Relaxed structures: P63/mmc Tb(10-10) on P-1 HfZrO4(001) [baddeleyite (001)]

4 cells of Tb(10-10) on 3 of HfZrO4(001), with [1-210] along [1-10]; the film is strained by +0.3% and −2.9% in the plane and +0.8% along its normal. The learned potential PET-MAD placed the film on the substrate, for up to three pairs of terminations. DFT then relaxed up to 6 Å on each side of the interface, with the rest of the substrate held and the rest of the film rigid, and the same atoms of each slab alone.

The interface (Hf24O96Tb32Zr24), relaxed in r2SCAN+rVV10:
176
Lattice="-5.1058 5.1936 0 -10.2489 -5.1936 0 0 0 46.08" pbc="T T F"
O -12.128 -1.061 6.831
O -7.01 -1.061 6.831
O -6.997 4.133 6.831
O -9.78 -3.581 7.152
O -9.768 1.612 7.152
O -4.649 1.612 7.152
Hf -8.244 -2.327 7.755
Hf -8.231 2.866 7.755
Hf -3.113 2.866 7.755
Zr -10.976 0.219 7.96
Zr -5.858 0.219 7.96
Zr -0.739 0.219 7.96
O -9.48 -1.016 8.496
O -4.362 -1.016 8.496
O -4.349 4.178 8.496
O -12.551 1.336 8.892
O -7.433 1.336 8.892
O -2.315 1.336 8.892
O -12.211 -1.351 9.414
O -7.093 -1.351 9.414
O -7.08 3.843 9.414
O -10.257 -4.221 9.931
O -10.244 0.973 9.931
O -5.126 0.973 9.931
Zr -13.692 -0.189 10.325
Zr -8.574 -0.189 10.325
Zr -3.456 -0.189 10.325
Hf -11.436 -2.779 10.707
Hf -6.318 -2.779 10.707
Hf -6.305 2.415 10.707
O -9.772 -1.647 11.072
O -4.654 -1.647 11.072
O -4.642 3.546 11.072
O -7.894 -3.865 11.658
O -7.881 1.329 11.658
O -2.763 1.329 11.658
O -12.551 -1.22 11.975
O -7.433 -1.22 11.975
O -7.42 3.974 11.975
O -10.699 -3.424 12.646
O -10.687 1.769 12.646
O -5.569 1.769 12.646
Hf -8.972 -2.354 12.923
Hf -8.959 2.839 12.923
Hf -3.841 2.839 12.923
Zr -11.868 0.25 13.351
Zr -6.75 0.25 13.351
Zr -1.632 0.25 13.351
O -10.14 -0.838 13.626
O -5.022 -0.838 13.626
O -5.01 4.355 13.626
O -8.342 -3.815 14.338
O -8.329 1.379 14.338
O -3.211 1.379 14.338
O -12.949 -1.323 14.554
O -7.831 -1.323 14.554
O -2.713 -1.323 14.554
O -11.138 0.894 15.267
O -6.02 0.894 15.267
O -0.902 0.894 15.267
Zr -14.529 -0.194 15.542
Zr -9.411 -0.194 15.542
Zr -4.292 -0.194 15.542
Hf -12.319 -2.783 15.97
Hf -7.201 -2.783 15.97
Hf -7.189 2.41 15.97
O -10.592 -1.713 16.247
O -5.474 -1.713 16.247
O -5.461 3.48 16.247
O -8.766 -3.898 16.95
O -8.753 1.296 16.95
O -3.635 1.296 16.95
O -13.388 -1.251 17.166
O -8.27 -1.251 17.166
O -3.152 -1.251 17.166
O -11.562 -3.435 17.87
O -11.549 1.758 17.87
O -6.431 1.758 17.87
Hf -9.834 -2.366 18.147
Hf -4.716 -2.366 18.147
Hf -4.704 2.828 18.147
Zr -12.73 0.239 18.575
Zr -7.612 0.239 18.575
Zr -2.494 0.239 18.575
O -11.003 -0.85 18.85
O -5.885 -0.85 18.85
O -5.872 4.344 18.85
O -9.204 -3.826 19.562
O -9.192 1.368 19.562
O -4.074 1.368 19.562
O -13.812 -1.334 19.778
O -8.694 -1.334 19.778
O -3.575 -1.334 19.778
O -12.001 0.883 20.49
O -6.882 0.883 20.49
O -1.764 0.883 20.49
Zr -10.273 -0.206 20.766
Zr -5.155 -0.206 20.766
Zr -5.142 4.988 20.766
Hf -8.063 -2.794 21.194
Hf -8.051 2.399 21.194
Hf -2.933 2.399 21.194
O -11.454 -1.725 21.471
O -6.336 -1.725 21.471
O -6.324 3.469 21.471
O -9.609 -3.92 22.158
O -9.612 1.287 22.167
O -4.485 1.283 22.151
O -4.013 -1.261 22.396
O -9.129 -1.25 22.376
O -4.005 3.934 22.455
O -7.315 -3.469 23.147
O -7.282 1.749 23.086
O -2.142 1.7 23.059
Hf -10.69 -2.395 23.351
Hf -5.595 -2.363 23.369
Hf -5.58 2.824 23.403
Zr -8.457 0.249 23.782
Zr -3.338 0.227 23.788
Zr -13.6 0.21 23.867
O -6.763 -0.86 24.065
O -11.917 -0.968 24.164
O -6.768 4.264 24.183
O -10.021 -3.811 24.742
O -4.88 1.367 24.724
O -10.077 1.346 24.751
O -9.492 -1.295 24.943
O -4.453 -1.341 25.016
O -4.456 3.886 25.164
O -2.537 0.96 25.683
O -7.734 0.921 25.782
O -12.859 0.79 25.933
Zr -11.022 -0.239 25.983
Zr -6.002 -0.22 26.012
Zr -0.958 -0.243 26.159
Hf -8.834 -2.682 26.277
Hf -9.018 2.377 26.378
Hf -3.687 2.412 26.392
O -7.136 -1.754 26.742
O -12.345 -1.58 26.942
O -7.398 3.528 26.915
O -10.067 -4.114 27.307
O -5.014 1.156 27.28
O -10.393 1.156 27.441
Tb -13.416 0.025 28.245
Tb -3.712 -0.352 28.516
Tb -11.112 -2.583 28.56
Tb -6.532 2.147 28.615
Tb -6.327 -2.31 28.803
Tb -9.269 0.12 29.16
Tb -0.92 -0.171 30.027
Tb -3.62 2.463 30.092
Tb -9.121 -3.211 31.479
Tb -8.237 3 31.549
Tb -11.812 -0.662 31.576
Tb -5.714 0.341 31.56
Tb -6.109 -2.769 32.71
Tb -2.291 1.165 32.74
Tb -8.712 -0.165 32.761
Tb -4.86 3.748 32.791
Tb -10.616 -2.093 34.809
Tb -4.215 -0.795 34.809
Tb -13.169 0.503 34.809
Tb -6.768 1.802 34.809
Tb -7.417 -1.443 35.892
Tb -1.016 -0.145 35.892
Tb -9.97 1.154 35.892
Tb -3.569 2.452 35.892
Tb -9.342 -3.388 37.869
Tb -11.895 -0.791 37.869
Tb -5.494 0.507 37.869
Tb -8.046 3.104 37.869
Tb -6.136 -2.739 38.984
Tb -8.689 -0.142 38.984
Tb -2.288 1.156 38.984
Tb -4.841 3.753 38.984

The strained slab of P63/mmc Tb(10-10) alone (Tb32), relaxed in r2SCAN+rVV10:
32
Lattice="-5.1058 5.1936 0 -10.2489 -5.1936 0 0 0 24" pbc="T T F"
Tb -10.57 -2.067 6.769
Tb -4.169 -0.768 6.768
Tb -13.123 0.531 6.769
Tb -6.722 1.828 6.768
Tb -7.371 -1.417 7.895
Tb -0.97 -0.118 7.895
Tb -9.922 1.181 7.895
Tb -3.522 2.479 7.897
Tb -9.294 -3.366 9.829
Tb -11.846 -0.767 9.828
Tb -5.446 0.529 9.827
Tb -7.997 3.128 9.829
Tb -6.093 -2.715 10.907
Tb -8.646 -0.118 10.906
Tb -2.245 1.181 10.907
Tb -4.798 3.776 10.907
Tb -10.572 -2.065 13.082
Tb -4.171 -0.767 13.082
Tb -13.124 0.531 13.082
Tb -6.724 1.83 13.082
Tb -7.373 -1.415 14.165
Tb -0.972 -0.117 14.165
Tb -9.926 1.182 14.165
Tb -3.525 2.48 14.165
Tb -9.298 -3.36 16.142
Tb -11.851 -0.763 16.142
Tb -5.449 0.535 16.142
Tb -8.002 3.132 16.142
Tb -6.092 -2.711 17.257
Tb -8.645 -0.114 17.257
Tb -2.244 1.184 17.257
Tb -4.797 3.781 17.257

The interface (Hf24O96Tb32Zr24), relaxed in r2SCAN+rVV10:
176
Lattice="-5.1058 5.1936 0 -10.2489 -5.1936 0 0 0 46.08" pbc="T T F"
O -12.556 -1.474 6.864
O -7.438 -1.474 6.864
O -7.426 3.72 6.864
O -10.261 -4.119 7.207
O -10.248 1.075 7.207
O -5.13 1.075 7.207
Zr -13.798 -0.184 7.76
Zr -8.68 -0.184 7.76
Zr -3.561 -0.184 7.76
Hf -11.428 -2.714 8.041
Hf -6.309 -2.714 8.041
Hf -6.297 2.48 8.041
O -9.892 -1.516 8.523
O -4.774 -1.516 8.523
O -4.761 3.677 8.523
O -7.887 -3.838 8.93
O -7.875 1.356 8.93
O -2.757 1.356 8.93
O -12.617 -1.195 9.434
O -7.499 -1.195 9.434
O -2.381 -1.195 9.434
O -10.678 -3.468 9.971
O -10.665 1.725 9.971
O -5.547 1.725 9.971
Hf -8.983 -2.338 10.346
Hf -8.971 2.856 10.346
Hf -3.852 2.856 10.346
Zr -11.848 0.26 10.727
Zr -6.73 0.26 10.727
Zr -1.611 0.26 10.727
O -10.182 -0.885 11.091
O -5.064 -0.885 11.091
O -5.051 4.308 11.091
O -8.331 -3.834 11.686
O -8.318 1.36 11.686
O -3.2 1.36 11.686
O -12.974 -1.332 11.996
O -7.855 -1.332 11.996
O -2.737 -1.332 11.996
O -11.138 0.894 12.682
O -6.02 0.894 12.682
O -0.902 0.894 12.682
Zr -14.529 -0.194 12.957
Zr -9.411 -0.194 12.957
Zr -4.292 -0.194 12.957
Hf -12.319 -2.783 13.385
Hf -7.201 -2.783 13.385
Hf -7.189 2.41 13.385
O -10.592 -1.713 13.662
O -5.474 -1.713 13.662
O -5.461 3.48 13.662
O -8.766 -3.898 14.366
O -8.753 1.296 14.366
O -3.635 1.296 14.366
O -13.388 -1.251 14.582
O -8.27 -1.251 14.582
O -3.152 -1.251 14.582
O -11.562 -3.435 15.286
O -11.549 1.758 15.286
O -6.431 1.758 15.286
Hf -9.834 -2.366 15.563
Hf -4.716 -2.366 15.563
Hf -4.704 2.828 15.563
Zr -12.73 0.239 15.99
Zr -7.612 0.239 15.99
Zr -2.494 0.239 15.99
O -11.003 -0.85 16.266
O -5.885 -0.85 16.266
O -5.872 4.344 16.266
O -9.204 -3.826 16.978
O -9.192 1.368 16.978
O -4.074 1.368 16.978
O -13.812 -1.334 17.194
O -8.694 -1.334 17.194
O -3.575 -1.334 17.194
O -12.001 0.883 17.906
O -6.882 0.883 17.906
O -1.764 0.883 17.906
Zr -10.273 -0.206 18.181
Zr -5.155 -0.206 18.181
Zr -5.142 4.988 18.181
Hf -8.063 -2.794 18.609
Hf -8.051 2.399 18.609
Hf -2.933 2.399 18.609
O -11.454 -1.725 18.886
O -6.336 -1.725 18.886
O -6.324 3.469 18.886
O -9.628 -3.909 19.59
O -9.616 1.284 19.59
O -4.497 1.284 19.59
O -9.132 -1.262 19.806
O -4.014 -1.262 19.806
O -4.002 3.932 19.806
O -7.306 -3.447 20.509
O -7.294 1.747 20.509
O -2.175 1.747 20.509
Hf -10.697 -2.377 20.787
Hf -5.579 -2.377 20.787
Hf -5.566 2.817 20.787
Zr -13.593 0.228 21.214
Zr -8.475 0.228 21.214
Zr -3.357 0.228 21.214
O -11.865 -0.861 21.49
O -6.747 -0.861 21.49
O -6.735 4.333 21.49
O -10.04 -3.838 22.163
O -10.044 1.363 22.189
O -4.934 1.355 22.199
O -9.543 -1.314 22.445
O -4.45 -1.342 22.427
O -4.441 3.853 22.441
O -2.638 0.831 23.119
O -12.786 0.938 23.09
O -7.724 0.923 23.16
Zr -0.924 -0.261 23.434
Zr -11.115 -0.209 23.439
Zr -6.027 -0.178 23.439
Hf -8.897 -2.809 23.823
Hf -8.952 2.427 23.781
Hf -3.785 2.369 23.835
O -12.33 -1.705 24.061
O -7.223 -1.598 24.235
O -7.241 3.43 24.307
O -10.442 -3.95 24.65
O -5.368 1.259 24.831
O -10.287 1.252 24.854
O -4.776 -1.353 25.079
O -10.001 -1.342 25.107
O -4.856 3.866 25.081
O -8.043 -3.528 25.643
O -2.958 1.665 25.644
Hf -11.57 -2.43 25.989
Hf -6.42 -2.325 26.084
Hf -6.323 2.733 26.164
Zr -14.346 0.211 26.286
Zr -4.076 0.139 26.401
Zr -9.366 0.039 26.597
O -7.858 1.442 26.581
O -12.701 -0.951 26.741
O -10.697 -3.812 27.131
O -2.457 -1.07 27.09
O -7.832 -1.333 27.258
O -10.69 1.58 27.519
O -5.062 1.781 27.607
Tb -6.603 0.249 28.388
Tb -8.919 2.77 28.407
Tb -12.811 -0.954 28.922
Tb -10.287 -3.67 29.195
Tb -7.025 -2.922 29.427
Tb -5.746 3.481 29.436
Tb -3.417 0.884 29.599
Tb -9.655 -0.347 29.771
Tb -5.208 -1.077 31.605
Tb -7.621 1.649 31.555
Tb -11.658 -2.309 31.815
Tb -14.063 0.232 31.852
Tb -8.379 -1.665 32.613
Tb -1.979 -0.342 32.564
Tb -10.877 0.94 32.64
Tb -4.533 2.183 32.643
Tb -10.278 -3.616 34.823
Tb -12.831 -1.019 34.823
Tb -6.43 0.279 34.823
Tb -8.983 2.876 34.823
Tb -7.08 -2.966 35.906
Tb -9.633 -0.369 35.906
Tb -3.232 0.929 35.906
Tb -5.785 3.526 35.906
Tb -11.557 -2.314 37.883
Tb -5.156 -1.015 37.883
Tb -14.11 0.283 37.883
Tb -7.709 1.581 37.883
Tb -8.352 -1.665 38.998
Tb -1.951 -0.367 38.998
Tb -10.904 0.932 38.998
Tb -4.504 2.23 38.998
